Relaxed structures from a DFT study of N on O's site next to a vacancy of In in InGaZnO4 (P2/m); Ga and Zn ordered in rows

They can include metastable forms, forms that only their symmetry keeps from distorting, and reference structures, such as a clean host or a free molecule. Many lattices were held, and may come from another functional. Learned potentials proposed many of the starting structures, and made any amorphous part.

A supercell with the defect (12 Ga, 11 In, 1 N, 47 O and 12 Zn atoms, charge +4), relaxed in r2SCAN:
83
Lattice="1.6403 4.7527 -8.5799 1.5974 -6.6892 -8.6074 -9.9304 5.6838 -0.0275" pbc="T T T"
O -0.02 -0.15 -16.889
O -5.016 2.792 -16.822
O -1.846 0.703 -15.115
Ga -5.001 2.756 -14.785
O -6.653 3.78 -14.847
Zn -0.039 -0.055 -14.628
O -4.865 2.607 -12.94
O -1.614 2.751 -12.769
O -3.38 -0.019 -12.602
O -6.696 5.59 -12.573
O 0.037 0.087 -12.521
In -0.261 -1.897 -11.994
O -7.619 3.707 -11.961
In -3.357 3.689 -11.991
N -6.694 4.502 -11.851
In 1.504 1.179 -11.562
In -5.075 1.027 -11.529
In -1.744 0.984 -11.494
In -3.402 -1.885 -11.441
O -5.763 4.393 -11.036
O 0.017 -3.661 -10.886
O -1.753 4.769 -10.699
O -1.652 -0.964 -10.591
O -3.401 2.055 -10.583
O -6.752 7.573 -10.615
O -0.13 2.037 -10.476
O -5.044 -0.951 -10.417
O -6.736 1.623 -10.432
O -4.878 6.508 -8.953
Zn -0.082 -3.804 -8.88
Ga -1.688 4.748 -8.853
O 1.517 0.751 -8.707
Zn -1.671 -1.005 -8.608
Ga -6.697 1.849 -8.606
Zn -3.371 1.933 -8.608
Ga -0.06 1.856 -8.569
Zn -6.644 7.496 -8.613
Ga -5.022 -0.973 -8.496
O -6.714 3.753 -8.521
Ga -3.294 7.507 -8.535
Zn -5.032 4.691 -8.354
O -3.4 -2.028 -8.331
O 0.057 -1.966 -8.251
O -8.376 0.916 -8.33
O -5.054 0.94 -8.28
O -0.161 3.799 -8.316
O -1.682 0.968 -8.239
Ga -8.286 4.665 -8.243
O -3.194 3.916 -8.114
O 0.031 1.859 -6.481
O -6.534 7.461 -6.513
O -5.034 -0.994 -6.433
Ga -8.373 0.888 -6.393
O -6.798 1.873 -6.427
O -1.603 -0.947 -6.34
Zn 0.006 3.815 -6.276
O -8.305 4.698 -6.339
O -4.992 4.788 -6.321
Zn -3.328 -2.004 -6.166
Ga -1.648 0.951 -6.172
O -3.302 1.914 -6.225
O 0.013 -3.814 -6.114
Ga -0.026 -1.936 -6.064
Zn -5.066 0.956 -6.06
Ga -3.309 3.802 -6.08
Zn -8.255 6.65 -5.923
Zn -6.629 3.713 -5.793
Ga -5.004 6.616 -5.832
O -1.624 4.645 -5.684
O 0.008 -1.817 -4.158
O -1.605 1.023 -4.221
O -3.584 3.808 -4.179
O -5.189 0.951 -3.983
O -8.261 6.68 -4.019
O -6.609 3.787 -3.875
In -1.708 -0.902 -3.188
In -3.341 1.91 -3.237
In -8.274 4.791 -2.979
In 0.042 1.844 -2.906
In -6.531 1.987 -2.663
O -0.111 -0.071 -2.007
O -4.712 2.888 -1.87
Zn -0.005 -0.045 -0.076

A supercell with the defect (12 Ga, 11 In, 1 N, 47 O and 12 Zn atoms, charge +4), relaxed in HSE06:
83
Lattice="1.6403 4.7527 -8.5799 1.5974 -6.6892 -8.6074 -9.9304 5.6838 -0.0275" pbc="T T T"
O -0.027 -0.149 -16.907
O -5.009 2.797 -16.822
O -1.845 0.707 -15.115
O -6.65 3.794 -14.857
Ga -4.996 2.766 -14.782
Zn -0.037 -0.052 -14.622
O -4.853 2.608 -12.944
O -1.608 2.752 -12.756
O -3.378 -0.021 -12.61
O -6.714 5.581 -12.558
O 0.042 0.075 -12.505
In -0.278 -1.902 -11.997
In -3.349 3.679 -11.991
O -7.614 3.719 -11.931
N -6.699 4.513 -11.841
In 1.501 1.191 -11.58
In -3.406 -1.885 -11.452
In -5.076 1.023 -11.547
In -1.742 0.98 -11.499
O -5.767 4.41 -11.043
O 0.028 -3.663 -10.907
O -1.745 4.766 -10.689
O -1.664 -0.965 -10.61
O -3.4 2.042 -10.6
O -6.757 7.563 -10.629
O -0.124 2.02 -10.476
O -5.042 -0.955 -10.427
O -6.734 1.61 -10.449
O -4.874 6.517 -8.955
Zn -0.077 -3.796 -8.891
Ga -1.693 4.748 -8.849
O 1.515 0.756 -8.66
Zn -1.671 -1.002 -8.619
Ga -6.691 1.854 -8.634
Zn -3.37 1.929 -8.618
Ga -0.065 1.85 -8.568
Zn -6.644 7.501 -8.615
Ga -5.025 -0.972 -8.507
O -6.723 3.75 -8.515
Ga -3.295 7.514 -8.541
O -3.407 -2.026 -8.336
O 0.059 -1.956 -8.268
O -8.363 0.928 -8.338
O -5.063 0.938 -8.293
O -0.166 3.794 -8.323
Zn -5.034 4.7 -8.343
O -1.678 0.968 -8.239
Ga -8.291 4.664 -8.234
O -3.193 3.913 -8.116
O 0.013 1.864 -6.463
O -6.526 7.469 -6.5
O -5.035 -0.992 -6.435
Ga -8.365 0.899 -6.41
O -6.795 1.868 -6.413
O -1.595 -0.944 -6.336
Zn 0.003 3.823 -6.284
O -8.315 4.69 -6.336
O -4.983 4.794 -6.314
Zn -3.33 -1.996 -6.165
Ga -1.65 0.949 -6.158
O -3.296 1.914 -6.221
O 0.023 -3.806 -6.118
Ga -0.029 -1.932 -6.053
Zn -5.067 0.954 -6.053
Ga -3.308 3.795 -6.076
Zn -8.26 6.653 -5.927
Zn -6.632 3.712 -5.79
Ga -4.998 6.622 -5.834
O -1.635 4.646 -5.683
O -0.002 -1.812 -4.152
O -1.619 1.009 -4.205
O -3.583 3.795 -4.176
O -5.185 0.94 -3.954
O -8.266 6.671 -4.017
O -6.613 3.787 -3.866
In -1.711 -0.905 -3.168
In -3.343 1.905 -3.224
In -8.273 4.789 -2.975
In 0.041 1.827 -2.907
In -6.529 1.996 -2.661
O -0.105 -0.078 -2.01
O -4.718 2.894 -1.876
Zn -0.003 -0.041 -0.076

A supercell with the defect (12 Ga, 11 In, 1 N, 47 O and 12 Zn atoms, charge +4), relaxed in PBEsol:
83
Lattice="1.6403 4.7527 -8.5799 1.5974 -6.6892 -8.6074 -9.9304 5.6838 -0.0275" pbc="T T T"
O -0.019 -0.147 -16.887
O -5.019 2.79 -16.817
O -1.845 0.703 -15.113
Ga -5 2.759 -14.782
O -6.658 3.781 -14.845
Zn -0.041 -0.057 -14.628
O -4.86 2.607 -12.94
O -1.61 2.749 -12.773
O -3.383 -0.021 -12.602
O -6.701 5.598 -12.567
O 0.034 0.086 -12.526
In -0.261 -1.899 -11.992
O -7.618 3.699 -11.961
In -3.351 3.689 -11.991
N -6.693 4.5 -11.849
In 1.503 1.181 -11.564
In -5.074 1.026 -11.53
In -1.745 0.981 -11.497
In -3.403 -1.886 -11.441
O -5.753 4.388 -11.038
O 0.014 -3.663 -10.879
O -1.755 4.767 -10.699
O -1.653 -0.965 -10.588
O -3.4 2.053 -10.584
O -6.751 7.576 -10.612
O -0.133 2.035 -10.477
O -5.045 -0.95 -10.418
O -6.734 1.627 -10.435
O -4.884 6.511 -8.955
Zn -0.08 -3.804 -8.876
Ga -1.69 4.75 -8.852
O 1.521 0.751 -8.717
Zn -1.67 -1.006 -8.607
Ga -6.695 1.851 -8.609
Zn -3.369 1.936 -8.611
Ga -0.061 1.851 -8.571
Zn -6.645 7.497 -8.613
Ga -5.024 -0.972 -8.498
O -6.712 3.757 -8.528
Ga -3.297 7.508 -8.537
O -3.398 -2.027 -8.326
O -8.375 0.915 -8.331
O -5.05 0.945 -8.277
O -0.161 3.8 -8.318
Zn -5.035 4.7 -8.347
O 0.057 -1.966 -8.249
O -1.685 0.965 -8.239
Ga -8.285 4.667 -8.243
O -3.199 3.915 -8.118
O 0.034 1.86 -6.483
O -6.537 7.458 -6.514
O -5.032 -0.99 -6.436
Ga -8.375 0.889 -6.39
O -6.797 1.874 -6.43
O -1.605 -0.95 -6.345
Zn 0.002 3.816 -6.281
O -8.303 4.701 -6.337
O -4.994 4.784 -6.319
Zn -3.332 -2.004 -6.167
Ga -1.647 0.948 -6.169
O -3.302 1.912 -6.227
O 0.009 -3.816 -6.113
Ga -0.027 -1.937 -6.065
Zn -5.065 0.957 -6.061
Ga -3.305 3.799 -6.079
Zn -8.256 6.651 -5.922
Zn -6.632 3.712 -5.794
Ga -5.004 6.614 -5.832
O -1.623 4.647 -5.682
O 0.008 -1.814 -4.158
O -1.603 1.023 -4.217
O -3.583 3.806 -4.178
O -5.185 0.951 -3.989
O -8.262 6.683 -4.019
O -6.608 3.785 -3.878
In -1.708 -0.902 -3.185
In -3.34 1.908 -3.235
In -8.273 4.791 -2.981
In 0.04 1.84 -2.899
In -6.534 1.982 -2.667
O -0.11 -0.075 -2.003
O -4.716 2.887 -1.871
Zn -0.005 -0.044 -0.073

A supercell with the defect (12 Ga, 11 In, 1 N, 47 O and 12 Zn atoms, charge +4), relaxed in RPBE:
83
Lattice="1.6403 4.7527 -8.5799 1.5974 -6.6892 -8.6074 -9.9304 5.6838 -0.0275" pbc="T T T"
O -0.016 -0.163 -16.872
O -5.026 2.786 -16.816
O -1.844 0.691 -15.107
Ga -5.002 2.755 -14.774
O -6.654 3.775 -14.793
Zn -0.037 -0.063 -14.616
O -4.886 2.608 -12.929
O -1.619 2.748 -12.782
O -3.387 -0.016 -12.599
O 0.053 0.106 -12.506
O -6.693 5.6 -12.544
In -0.247 -1.887 -11.979
O -7.634 3.693 -11.96
In -3.362 3.699 -11.996
N -6.696 4.489 -11.834
In -5.073 1.032 -11.512
In -1.749 0.991 -11.495
In 1.5 1.168 -11.458
In -3.402 -1.88 -11.426
O -5.757 4.358 -11.016
O 0.01 -3.658 -10.878
O -1.759 4.775 -10.718
O -1.644 -0.954 -10.582
O -3.404 2.074 -10.574
O -6.726 7.608 -10.592
O -0.168 2.083 -10.47
O -5.051 -0.939 -10.412
O -6.742 1.66 -10.439
O -4.874 6.491 -8.968
Zn -0.088 -3.824 -8.876
Ga -1.677 4.745 -8.87
O 1.503 0.715 -8.85
Zn 1.629 4.698 -8.662
Zn -1.674 -1.018 -8.603
Ga -6.709 1.841 -8.605
Zn -3.376 1.938 -8.604
Ga -0.067 1.856 -8.573
O -6.718 3.749 -8.552
Zn -6.636 7.481 -8.603
Ga -5.03 -0.976 -8.492
Ga -3.292 7.49 -8.535
Zn -5.027 4.666 -8.385
O -3.405 -2.037 -8.336
O 0.048 -1.979 -8.267
O -8.379 0.896 -8.327
O -5.055 0.943 -8.278
O -0.157 3.802 -8.299
Ga -8.296 4.653 -8.283
O -1.691 0.957 -8.243
O -3.185 3.914 -8.122
O 0.056 1.843 -6.503
O -6.533 7.447 -6.529
O -5.031 -0.993 -6.418
Ga -8.376 0.878 -6.369
O -6.806 1.876 -6.424
O -8.303 4.705 -6.362
O -1.602 -0.959 -6.324
O -4.995 4.779 -6.337
Zn -3.33 -2.021 -6.173
Ga -1.644 0.945 -6.182
O -3.302 1.914 -6.214
Zn 0.018 3.799 -6.242
O 0.008 -3.823 -6.126
Ga -0.018 -1.949 -6.054
Zn -5.07 0.962 -6.058
Ga -3.299 3.807 -6.081
Zn -8.241 6.64 -5.92
Zn -6.628 3.718 -5.802
Ga -5.004 6.601 -5.829
O -1.608 4.638 -5.659
O -1.581 1.046 -4.235
O -3.592 3.828 -4.179
O 0.024 -1.847 -4.144
O -5.196 0.962 -3.999
O -8.253 6.694 -4.022
O -6.604 3.795 -3.882
In -3.334 1.917 -3.257
In -1.704 -0.896 -3.223
In -8.277 4.8 -2.986
In 0.045 1.864 -2.914
In -6.528 1.988 -2.669
O -0.123 -0.061 -2.016
O -4.693 2.887 -1.868
